Relaxed structures from a DFT study of gaseous LuI3; name: lutetium triiodide

They can include metastable forms and fragments. An ion may have rearranged or come apart. Learned potentials proposed many of the starting structures.

The neutral form of LuI3 (3 I and 1 Lu atoms, singlet), relaxed in ωB97X-D3(BJ):
4
pbc="F F F"
Lu -0.001 0 -0.001
I 1.3 -1.589 -1.765
I 0.042 2.689 -0.312
I -1.341 -1.1 2.078

The cation of LuI3 (3 I and 1 Lu atoms, charge +1, doublet), relaxed in ωB97X-D3(BJ):
4
pbc="F F F"
Lu -0.487 -0.283 -0.702
I 1.613 -1.588 -1.628
I -0.11 2.239 0.332
I -1.016 -0.367 1.998

The anion of LuI3 (3 I and 1 Lu atoms, charge -1, doublet), relaxed in ωB97X-D3(BJ):
4
pbc="F F F"
Lu -0.37 -0.064 -0.314
I 1.712 -1.54 -1.435
I 0.026 2.697 -0.329
I -1.369 -1.093 2.078
